Relaxed point defects in SbTaO5 (Cc)

Each is one defect in a periodic cell, named by the atoms that it adds and removes. Nearby atoms may have rearranged, and its site needn't be the most stable one. Unless it was free, the lattice is the bulk crystal's, which may come from another functional.

Ta in place of one O atom (O49Sb10Ta11, charge +6, atomic moments summing to 0.7 μB), loosely relaxed in r2SCAN+rVV10:
70
Lattice="6.438 -7.1814 0.0235 -7.767 -2.3938 5.2462 -5.109 -7.1814 -5.2931" pbc="T T T"
Ta -4.962 -8.523 -4.431
Ta -0.799 -13.114 -3.962
O -5.397 -6.767 -3.778
Sb -3.564 -11.05 -3.681
Sb -3.526 -5.76 -3.717
O -1.824 -14.713 -3.262
O -1.858 -10.033 -3.249
O 1.96 -11.52 -2.862
O -4.334 -9.313 -2.83
O -7.106 -9.712 -2.491
O -0.784 -7.51 -2.37
O -0.858 -12.309 -2.331
O 3.08 -9.199 -1.989
O -3.246 -6.753 -1.998
O -3.342 -11.636 -1.856
Ta -8.062 -8.466 -1.375
Ta -1.274 -5.929 -1.362
O -6.1 -12.412 -1.342
Ta -1.362 -10.69 -1.293
O 0.351 -10.009 -1.28
O 0.431 -5.198 -1.338
Sb 2.185 -6.074 -1.245
Sb -4.333 -13.227 -1.124
Sb 2.125 -10.815 -1.089
Sb -4.269 -8.284 -1.02
O -2.473 -13.996 -0.63
O -8.956 -11.638 -0.637
O -2.483 -9.14 -0.626
O 3.991 -6.827 -0.639
O -2.447 -4.36 -0.615
O -5.201 -9.885 -0.354
O -5.093 -14.796 -0.26
O 1.343 -7.571 -0.345
O -5.043 -5.22 -0.261
O 1.331 -2.707 -0.022
O -8.149 -9.321 0.218
O -1.515 -1.971 0.234
O -7.883 -14.036 0.312
O -1.461 -11.588 0.314
O -1.393 -6.776 0.299
O -4.026 -12.351 0.666
O -10.724 -10.008 0.653
O 2.469 -5.263 0.659
O -3.973 -2.749 0.695
O -3.905 -7.507 0.788
O -6.708 -6.828 1.128
Ta -8.38 -6.002 1.207
O -6.815 -11.581 1.256
Ta -8.515 -10.904 1.329
Ta -1.951 -8.315 1.258
O -0.348 -4.237 1.303
Ta -2.144 -3.708 1.303
Sb -5.049 -10.771 1.35
O -0.27 -9.124 1.396
Sb 1.481 -8.268 1.408
Sb -4.972 -5.991 1.498
O -3.138 -9.934 1.891
O -9.496 -7.511 1.984
O -3.177 -5.13 2.085
O -5.739 -9.215 2.257
O -5.845 -4.449 2.335
O 0.729 -6.749 2.377
O -8.53 -5.157 2.878
O -2.122 -7.561 2.955
O -4.688 -6.796 3.331
O -4.651 -2.019 3.293
Ta -2.9 -10.767 3.595
Ta -2.67 -6.028 3.938
Sb -5.53 -3.677 4.017
O -7.475 -3.044 4.178

Sb in place of one O atom (O49Sb11Ta10, charge +1), loosely relaxed in r2SCAN+rVV10:
70
Lattice="6.438 -7.1814 0.0235 -7.767 -2.3938 5.2462 -5.109 -7.1814 -5.2931" pbc="T T T"
Sb -5.435 -7.808 -4.147
Ta -0.987 -13.003 -4.013
Sb -3.586 -10.773 -3.807
Sb -3.631 -5.788 -3.818
O -1.87 -14.69 -3.282
O -1.74 -10.03 -3.329
O 2.039 -11.444 -2.862
O -4.262 -9.289 -2.756
O -7.198 -9.82 -2.558
O -0.771 -7.546 -2.407
O -0.657 -12.331 -2.329
O -3.248 -11.652 -2.037
O 3.08 -9.173 -2.002
O -3.25 -6.829 -1.843
O -5.998 -7.636 -1.53
O -6.066 -12.391 -1.442
Ta -1.313 -10.742 -1.378
Ta -7.775 -8.337 -1.425
Ta -1.402 -6.017 -1.388
O 0.319 -5.251 -1.4
O 0.365 -9.98 -1.285
Sb 2.074 -6.088 -1.276
Sb -4.261 -13.187 -1.243
Sb 2.143 -10.779 -1.098
Sb -4.215 -8.378 -1.051
O -2.425 -13.99 -0.684
O -8.877 -11.667 -0.735
O 3.88 -6.8 -0.707
O -2.465 -4.414 -0.67
O -2.405 -9.204 -0.63
O -5.024 -14.693 -0.365
O -5.056 -9.961 -0.332
O 1.323 -7.602 -0.283
O -5.055 -5.162 -0.241
O 1.345 -2.74 -0.208
O -7.814 -9.269 0.147
O -1.552 -2.109 0.093
O -7.788 -14.101 0.227
O -1.453 -11.643 0.226
O -1.425 -6.834 0.292
O -3.979 -12.349 0.596
O -10.26 -10.007 0.573
O 2.379 -5.179 0.571
O -3.982 -7.55 0.729
O -3.986 -2.77 0.669
O -6.778 -11.603 1.155
Ta -8.481 -10.793 1.202
O -6.733 -6.758 1.227
Ta -8.443 -6.024 1.191
Ta -2.041 -3.707 1.226
Ta -1.983 -8.391 1.26
O -0.285 -4.305 1.287
Sb -5.019 -10.809 1.375
O -0.303 -9.179 1.388
Sb 1.474 -8.351 1.476
Sb -4.969 -5.947 1.502
O -3.178 -9.939 1.886
O -9.563 -7.546 1.945
O -3.125 -5.184 1.987
O -5.827 -9.258 2.232
O 0.69 -6.781 2.304
O -5.781 -4.398 2.38
O -8.544 -5.077 2.783
O -2.141 -7.56 2.905
O -4.69 -6.834 3.27
O -4.63 -2.031 3.274
Ta -2.842 -10.722 3.698
Ta -2.637 -5.986 3.897
Sb -5.57 -3.628 4.111
O -7.504 -2.875 4.207

Sb in place of one O atom (O49Sb11Ta10, charge +3), loosely relaxed in r2SCAN+rVV10:
70
Lattice="6.438 -7.1814 0.0235 -7.767 -2.3938 5.2462 -5.109 -7.1814 -5.2931" pbc="T T T"
Sb -4.988 -8.138 -4.347
Ta -0.808 -13.151 -4.054
Sb -3.561 -10.895 -3.77
Sb -3.73 -5.605 -3.758
O -1.788 -14.74 -3.313
O -1.813 -9.994 -3.309
O 1.968 -11.255 -2.85
O -4.336 -9.263 -2.827
O -7.2 -9.864 -2.516
O -0.787 -12.291 -2.439
O -0.788 -7.515 -2.424
O -3.302 -11.598 -1.966
O 3.091 -9.146 -1.976
O -3.258 -6.833 -1.843
O -6.018 -7.599 -1.532
O -6.084 -12.386 -1.432
Ta -1.339 -10.711 -1.36
Ta -7.759 -8.347 -1.442
Ta -1.382 -5.983 -1.4
O 0.371 -5.278 -1.314
Sb -4.277 -13.18 -1.233
O 0.332 -9.955 -1.24
Sb 2.148 -6.099 -1.249
Sb 2.118 -10.745 -1.041
Sb -4.246 -8.329 -1.045
O -2.431 -13.976 -0.717
O -8.95 -11.697 -0.706
O 3.983 -6.836 -0.667
O -2.481 -4.401 -0.657
O -2.454 -9.199 -0.635
O -5.022 -14.694 -0.373
O -5.117 -9.904 -0.341
O 1.388 -7.6 -0.292
O -5.068 -5.164 -0.248
O 1.176 -2.575 -0.037
O -8.001 -9.261 0.144
O -1.477 -2.118 0.135
O -7.722 -14.152 0.225
O -1.453 -11.647 0.226
O -1.425 -6.83 0.273
O -4.008 -12.332 0.603
O -10.532 -10.057 0.565
O 2.536 -5.191 0.635
O -3.961 -2.755 0.702
O -3.978 -7.557 0.752
Ta -8.426 -6.063 1.137
O -6.819 -11.533 1.16
Ta -8.523 -10.794 1.209
Ta -1.966 -8.375 1.243
O -6.73 -6.806 1.208
Ta -2.046 -3.729 1.248
O -0.282 -4.334 1.307
Sb -5.025 -10.785 1.362
O -0.278 -9.147 1.389
Sb 1.495 -8.321 1.473
Sb -4.966 -5.986 1.487
O -3.148 -9.956 1.893
O -9.596 -7.508 1.96
O -3.153 -5.187 2.007
O -5.772 -9.24 2.256
O 0.767 -6.72 2.283
O -5.827 -4.465 2.353
O -8.526 -5.157 2.784
O -2.135 -7.547 2.894
O -4.699 -6.83 3.313
O -4.624 -2.007 3.252
Ta -2.828 -10.829 3.639
Ta -2.639 -6.003 3.897
Sb -5.526 -3.605 3.999
O -1.025 -10.102 4.091

Sb in place of one O atom (O49Sb11Ta10, charge +5), loosely relaxed in r2SCAN+rVV10:
70
Lattice="6.438 -7.1814 0.0235 -7.767 -2.3938 5.2462 -5.109 -7.1814 -5.2931" pbc="T T T"
O -5.51 -6.81 -4.056
Ta -0.758 -13.207 -4.014
Sb -3.767 -5.996 -3.969
Sb -3.565 -10.662 -3.789
O -1.834 -14.773 -3.262
O -1.786 -9.906 -3.283
O 2.058 -11.614 -2.982
O -4.461 -9.197 -2.912
O -0.786 -12.286 -2.394
O -7.263 -9.878 -2.353
O -0.825 -7.514 -2.362
O -3.329 -6.766 -2.077
O -3.315 -11.571 -1.998
O 3.062 -9.245 -1.928
Ta -1.519 -5.818 -1.848
Ta -1.277 -10.694 -1.45
O -6.082 -12.397 -1.41
O 0.427 -10.005 -1.336
Ta -7.761 -8.259 -1.346
O -6.039 -7.598 -1.331
Sb 2.173 -10.892 -1.209
Sb -4.266 -8.409 -1.175
Sb 2.211 -5.983 -1.195
Sb -4.281 -13.095 -1.106
O 0.256 -5.376 -1.131
O -2.442 -13.876 -0.68
O -8.924 -11.606 -0.667
O -2.397 -9.088 -0.672
O 3.897 -6.89 -0.615
O -2.429 -4.52 -0.635
O -5.095 -14.711 -0.399
O -5.09 -5.194 -0.317
O 1.316 -2.813 -0.271
O -5.026 -9.92 -0.216
O 1.254 -7.414 -0.033
O -7.944 -14.101 0.166
O -1.442 -11.42 0.293
O -7.912 -9.18 0.254
O -1.425 -2.096 0.326
O -10.485 -9.956 0.599
O -3.823 -7.494 0.609
O -3.941 -2.834 0.631
O -3.981 -12.291 0.679
O 2.381 -5.157 0.663
Sb -0.307 -6.354 0.784
Ta -8.37 -5.819 1.142
O -6.804 -11.573 1.23
Ta -8.466 -10.746 1.185
O -0.329 -8.987 1.268
Ta -2.19 -8.65 1.314
O -6.733 -6.707 1.275
Ta -2.091 -3.543 1.341
Sb -4.926 -5.935 1.439
O -0.279 -4.424 1.352
Sb -5.048 -10.794 1.493
Sb 1.571 -8.557 1.58
O -9.554 -7.496 1.728
O -3.114 -5.148 1.973
O -3.21 -10.031 2.07
O -5.715 -4.378 2.316
O -5.827 -9.238 2.385
O 0.75 -6.823 2.394
O -2.122 -7.439 2.718
O -8.611 -5.212 2.894
O -4.646 -6.809 3.247
O -4.663 -2.048 3.361
Ta -2.696 -10.844 3.943
O -1.013 -10.053 3.881
Ta -2.692 -5.945 3.901
Sb -5.655 -3.668 4.095

Sb in place of one O atom (O49Sb11Ta10, charge -1), loosely relaxed in r2SCAN+rVV10:
70
Lattice="6.438 -7.1814 0.0235 -7.767 -2.3938 5.2462 -5.109 -7.1814 -5.2931" pbc="T T T"
Sb -5.387 -7.833 -4.166
Ta -0.952 -13.02 -4.028
Sb -3.781 -10.839 -3.878
Sb -3.574 -5.812 -3.79
O -1.845 -14.716 -3.293
O -1.679 -9.971 -3.264
O 1.99 -11.486 -2.899
O -4.234 -9.167 -2.713
O -7.14 -9.833 -2.527
O -0.771 -7.451 -2.411
O -0.681 -12.345 -2.335
O 3.067 -9.191 -2.024
O -3.179 -11.67 -1.775
O -3.222 -6.764 -1.808
O -6.013 -7.59 -1.472
O -6.034 -12.394 -1.422
Ta -1.417 -10.768 -1.406
Ta -7.745 -8.369 -1.403
O 0.379 -5.256 -1.393
O 0.309 -9.998 -1.291
Sb 2.131 -6.113 -1.288
Ta -1.376 -5.932 -1.334
Sb -4.233 -13.189 -1.188
Sb 2.056 -10.788 -1.145
Sb -4.213 -8.331 -1.025
O 3.949 -6.835 -0.771
O -8.857 -11.647 -0.739
O -2.559 -4.388 -0.725
O -2.413 -14.029 -0.648
O -2.406 -9.186 -0.598
O -5.002 -14.715 -0.349
O -5.046 -9.939 -0.312
O 1.333 -7.619 -0.304
O 1.347 -2.699 -0.32
O -5.07 -5.188 -0.249
O -1.611 -2.09 0.078
O -7.77 -14.091 0.209
O -7.776 -9.284 0.156
O -1.403 -11.625 0.292
O -1.416 -6.889 0.264
O -10.214 -9.974 0.55
O 2.49 -5.312 0.488
O -4.064 -2.76 0.634
O -3.986 -12.384 0.671
O -3.972 -7.537 0.754
O -0.604 -4.474 1.046
O -6.777 -11.592 1.179
O -6.72 -6.792 1.245
Ta -8.408 -6.005 1.175
Ta -2.199 -3.655 1.198
Ta -8.507 -10.813 1.266
Ta -1.974 -8.414 1.27
Sb -5.021 -10.815 1.37
O -0.281 -9.152 1.43
Sb 1.485 -8.311 1.474
Sb -4.984 -5.948 1.508
O -3.164 -9.963 1.87
O -9.545 -7.525 1.965
O -3.179 -5.176 2.002
O -5.795 -9.253 2.225
O 0.734 -6.734 2.326
O -5.766 -4.367 2.328
O -8.521 -5.139 2.818
O -2.132 -7.52 2.884
O -4.675 -6.832 3.267
O -4.612 -2.024 3.257
Ta -2.82 -10.768 3.684
Ta -2.626 -5.957 3.899
Sb -5.564 -3.614 4.079
O -1.085 -10.016 4.179

Sb in place of one O atom (O49Sb11Ta10, charge -3), loosely relaxed in r2SCAN+rVV10:
70
Lattice="6.438 -7.1814 0.0235 -7.767 -2.3938 5.2462 -5.109 -7.1814 -5.2931" pbc="T T T"
Sb -5.509 -7.675 -4.117
Ta -0.991 -12.848 -4.016
Sb -3.99 -10.886 -3.834
Sb -3.472 -5.908 -3.754
O -1.752 -14.59 -3.371
O -1.647 -10.049 -3.275
O 2.001 -11.545 -2.952
O -4.021 -9.094 -2.773
O -7.008 -9.89 -2.562
O -0.61 -12.351 -2.28
O -0.71 -7.429 -2.33
O 2.96 -9.187 -2.034
O -3.153 -6.731 -1.77
O -3.13 -11.719 -1.726
O -5.933 -7.615 -1.582
O 0.419 -5.197 -1.506
O -5.994 -12.406 -1.42
Ta -1.433 -10.784 -1.412
Ta -7.724 -8.387 -1.411
O 0.292 -9.987 -1.274
Sb 2.131 -6.071 -1.298
Sb 2.005 -10.828 -1.207
Ta -1.33 -5.859 -1.232
Sb -4.202 -13.229 -1.138
Sb -4.155 -8.339 -1.073
O -2.634 -4.362 -0.782
O 3.868 -6.792 -0.732
O -2.357 -14.025 -0.599
O -8.856 -11.715 -0.637
O -2.377 -9.212 -0.575
O -4.995 -9.947 -0.355
O -4.929 -14.781 -0.322
O 1.303 -7.552 -0.288
O -5.07 -5.241 -0.305
O 1.219 -2.734 -0.201
O -7.72 -9.353 0.107
O -1.764 -2.063 0.121
O -7.694 -14.091 0.153
O -1.402 -11.614 0.32
O -1.394 -6.976 0.261
O 2.431 -5.173 0.466
O -4.138 -2.801 0.616
O -3.968 -12.392 0.696
O -3.944 -7.573 0.724
O -0.786 -4.593 0.735
O -10.115 -9.887 0.777
O -6.721 -6.927 1.11
O -6.761 -11.585 1.19
Ta -8.34 -5.995 1.224
Ta -2.292 -3.629 1.17
Ta -8.536 -10.801 1.337
Sb -5.031 -10.807 1.344
Ta -1.928 -8.465 1.311
Sb -5.003 -6.035 1.445
O -0.204 -9.129 1.522
Sb 1.564 -8.242 1.473
O -3.173 -9.977 1.879
O -9.497 -7.498 2.024
O -3.245 -5.16 2
O -5.754 -9.235 2.214
O 0.777 -6.68 2.337
O -5.961 -4.639 2.279
O -2.126 -7.492 2.853
O -8.572 -5.131 2.867
O -4.645 -6.863 3.233
O -4.334 -1.842 3.156
Ta -2.939 -10.786 3.726
Ta -2.629 -5.896 3.886
Sb -5.708 -3.67 4.032
O -1.39 -9.916 4.301

Sb in place of one O atom (O49Sb11Ta10, charge +2, atomic moments summing to 0.7 μB), loosely relaxed in r2SCAN+rVV10:
70
Lattice="6.438 -7.1814 0.0235 -7.767 -2.3938 5.2462 -5.109 -7.1814 -5.2931" pbc="T T T"
Sb -5.424 -7.82 -4.122
Ta -1.016 -13.017 -4.011
Sb -3.608 -10.77 -3.811
Sb -3.584 -5.808 -3.819
O -1.869 -14.706 -3.289
O -1.782 -10.006 -3.32
O 2.024 -11.492 -2.87
O -4.342 -9.176 -2.855
O -7.2 -9.824 -2.554
O -0.761 -7.537 -2.408
O -0.729 -12.319 -2.341
O -3.3 -11.6 -2.03
O 3.098 -9.195 -2.011
O -3.238 -6.821 -1.849
O -6.011 -7.615 -1.57
O -6.076 -12.401 -1.428
Ta -1.329 -10.714 -1.373
Ta -7.788 -8.349 -1.425
Ta -1.371 -6.003 -1.384
O 0.353 -5.257 -1.381
O 0.365 -9.988 -1.306
Sb 2.103 -6.106 -1.277
Sb -4.271 -13.187 -1.244
Sb 2.143 -10.797 -1.113
Sb -4.234 -8.336 -1.047
O -2.43 -13.982 -0.696
O -8.886 -11.688 -0.716
O 3.906 -6.83 -0.687
O -2.454 -4.408 -0.672
O -2.435 -9.188 -0.645
O -5.018 -14.704 -0.359
O -5.062 -9.937 -0.357
O 1.335 -7.601 -0.289
O -5.053 -5.169 -0.237
O 1.3 -2.694 -0.181
O -1.499 -2.105 0.136
O -7.769 -14.147 0.241
O -1.453 -11.629 0.225
O -7.82 -9.268 0.152
O -1.42 -6.829 0.29
O -3.977 -12.344 0.588
O -10.259 -10.001 0.574
O 2.381 -5.169 0.586
O -3.982 -7.542 0.738
O -3.977 -2.774 0.656
O -6.765 -11.597 1.155
Ta -8.469 -10.798 1.209
O -6.725 -6.766 1.215
Ta -8.428 -6.025 1.167
Ta -2.059 -3.722 1.234
Ta -1.983 -8.38 1.256
O -0.297 -4.311 1.303
Sb -5.003 -10.803 1.356
O -0.306 -9.179 1.375
Sb 1.473 -8.361 1.469
Sb -4.968 -5.946 1.513
O -3.161 -9.949 1.894
O -9.541 -7.54 1.947
O -3.132 -5.194 2.007
O -5.797 -9.26 2.23
O 0.7 -6.783 2.304
O -5.788 -4.403 2.387
O -8.52 -5.102 2.787
O -2.139 -7.568 2.907
O -4.69 -6.845 3.29
O -4.627 -2.032 3.271
Ta -2.819 -10.767 3.686
Ta -2.639 -6.007 3.915
Sb -5.561 -3.625 4.11
O -7.502 -2.877 4.228

Sb in place of one O atom (O49Sb11Ta10, charge +4, atomic moments summing to 0.8 μB), loosely relaxed in r2SCAN+rVV10:
70
Lattice="6.438 -7.1814 0.0235 -7.767 -2.3938 5.2462 -5.109 -7.1814 -5.2931" pbc="T T T"
Sb -4.999 -8.102 -4.368
Ta -0.905 -13.104 -4.044
Sb -3.546 -5.679 -3.757
Sb -3.6 -10.873 -3.75
O -1.785 -14.747 -3.311
O -1.844 -9.969 -3.305
O 1.939 -11.446 -2.865
O -4.393 -9.236 -2.84
O -7.219 -9.879 -2.494
O -0.828 -12.278 -2.424
O -0.793 -7.508 -2.412
O -3.322 -11.594 -1.957
O 3.088 -9.204 -2.011
O -3.283 -6.798 -1.929
O -6.036 -7.59 -1.528
O -6.079 -12.412 -1.4
Ta -1.35 -10.677 -1.369
Ta -7.766 -8.354 -1.433
Ta -1.315 -5.964 -1.373
O 0.351 -9.978 -1.294
Sb 2.158 -6.107 -1.272
O 0.406 -5.242 -1.318
Sb -4.278 -13.204 -1.216
Sb 2.123 -10.792 -1.08
Sb -4.265 -8.31 -1.058
O -2.437 -13.979 -0.693
O -8.96 -11.691 -0.679
O -2.466 -9.165 -0.655
O 3.966 -6.849 -0.667
O -2.459 -4.393 -0.668
O -5.113 -9.903 -0.357
O -5.029 -14.748 -0.345
O 1.371 -7.582 -0.297
O -5.062 -5.179 -0.248
O 1.179 -2.526 -0.015
O -7.718 -14.176 0.234
O -1.452 -11.601 0.232
O -8 -9.272 0.158
O -1.451 -2.057 0.195
O -1.427 -6.823 0.274
O -4.011 -12.357 0.612
O -10.543 -9.994 0.583
O 2.491 -5.164 0.631
O -3.966 -7.542 0.729
O -3.955 -2.759 0.666
Ta -8.379 -6.016 1.131
O -6.804 -11.566 1.185
Ta -8.492 -10.805 1.222
Ta -1.97 -8.375 1.245
O -6.709 -6.801 1.205
Sb -5.017 -10.79 1.338
O -0.304 -4.333 1.298
Ta -2.068 -3.717 1.255
O -0.282 -9.149 1.36
Sb 1.495 -8.335 1.456
Sb -4.951 -5.98 1.492
O -3.149 -9.958 1.897
O -9.507 -7.503 1.97
O -3.148 -5.183 2.021
O -5.774 -9.254 2.239
O 0.762 -6.748 2.307
O -5.826 -4.463 2.352
O -8.521 -5.16 2.806
O -2.131 -7.545 2.894
O -4.631 -2.007 3.248
O -4.687 -6.836 3.312
Ta -2.845 -10.833 3.636
Ta -2.642 -6.014 3.913
Sb -5.526 -3.6 3.996
O -1.037 -10.102 4.087

Sb in place of one O atom (O49Sb11Ta10, charge -2, atomic moments summing to 0.7 μB), loosely relaxed in r2SCAN+rVV10:
70
Lattice="6.438 -7.1814 0.0235 -7.767 -2.3938 5.2462 -5.109 -7.1814 -5.2931" pbc="T T T"
Sb -5.448 -7.685 -4.083
Ta -1.018 -12.889 -4.035
Sb -3.995 -10.922 -3.841
Sb -3.432 -5.905 -3.759
O -1.751 -14.614 -3.372
O -1.728 -10.012 -3.256
O 2.002 -11.573 -2.953
O -4.224 -8.979 -2.88
O -7.009 -9.885 -2.557
O -0.633 -12.341 -2.318
O -0.699 -7.418 -2.336
O 2.979 -9.191 -2.026
O -3.148 -6.736 -1.782
O -3.139 -11.72 -1.741
O -5.964 -7.586 -1.59
O 0.44 -5.183 -1.499
O -6 -12.418 -1.41
Ta -1.437 -10.776 -1.419
Ta -7.742 -8.39 -1.4
O 0.294 -9.995 -1.298
Sb 2.138 -6.085 -1.308
Sb 2.019 -10.83 -1.212
Ta -1.311 -5.846 -1.228
Sb -4.198 -13.232 -1.139
Sb -4.182 -8.307 -1.079
O -2.613 -4.348 -0.777
O 3.872 -6.809 -0.708
O -2.354 -14.02 -0.593
O -8.861 -11.753 -0.613
O -2.418 -9.207 -0.619
O -4.996 -9.935 -0.376
O -4.922 -14.788 -0.322
O 1.302 -7.546 -0.289
O -5.057 -5.237 -0.303
O 1.159 -2.649 -0.137
O -7.729 -9.365 0.112
O -7.676 -14.151 0.161
O -1.39 -6.983 0.247
O -1.664 -2.044 0.186
O -1.406 -11.596 0.316
O 2.423 -5.154 0.475
O -4.112 -2.787 0.606
O -3.966 -12.393 0.694
O -3.942 -7.568 0.723
O -0.773 -4.609 0.741
O -10.122 -9.895 0.761
O -6.71 -6.936 1.095
O -6.758 -11.587 1.196
Ta -8.319 -5.983 1.222
Ta -2.291 -3.635 1.177
Ta -8.531 -10.805 1.342
Sb -5.017 -10.811 1.336
Ta -1.94 -8.467 1.293
Sb -4.994 -6.033 1.449
O -0.215 -9.137 1.504
Sb 1.551 -8.252 1.472
O -3.164 -9.982 1.893
O -9.475 -7.488 2.03
O -3.24 -5.157 2.019
O -5.743 -9.239 2.202
O 0.784 -6.675 2.332
O -5.983 -4.663 2.29
O -2.121 -7.505 2.844
O -8.56 -5.131 2.878
O -4.64 -6.874 3.243
O -4.352 -1.849 3.16
Ta -2.912 -10.797 3.736
Ta -2.629 -5.926 3.898
Sb -5.674 -3.668 4.032
O -1.364 -9.922 4.337
